Relaxed surfaces of CuTaN2 (R-3m)

Miller indices refer to the conventional cell with roughly a = 3.2 Å, c = 17.5 Å. A slab's termination, or an adsorbate's site, needn't be the most stable one. Unless it was free, the lattice is the bulk crystal's, which may come from another functional.

A (01-12) slab (6 Cu, 12 N and 6 Ta atoms), relaxed in r2SCAN with the first 8 atoms held:
24
Lattice="3.1393 0 0 0 6.0728 0 0 0 28.9754" pbc="T T F"
N 0 1.066 12.64
Cu 0 2.827 13.19
Ta 1.57 5.864 13.19
N 0 4.588 13.741
N 1.57 0.255 15.234
Cu 1.57 2.016 15.785
Ta 0 5.052 15.785
N 1.57 3.777 16.336
N 0 2.772 7.564
Ta 1.57 1.775 8.194
Cu 0 4.499 8.222
N 0 0.255 8.5
N 1.57 1.875 10.142
Ta 0 0.429 10.523
Cu 1.57 3.659 10.521
N 1.57 5.373 11.148
N 0 5.543 17.828
Cu 0 1.184 18.454
Ta 1.57 4.414 18.453
N 0 2.968 18.834
N 1.57 4.588 20.475
Cu 1.57 0.344 20.754
Ta 0 3.068 20.781
N 1.57 2.071 21.411
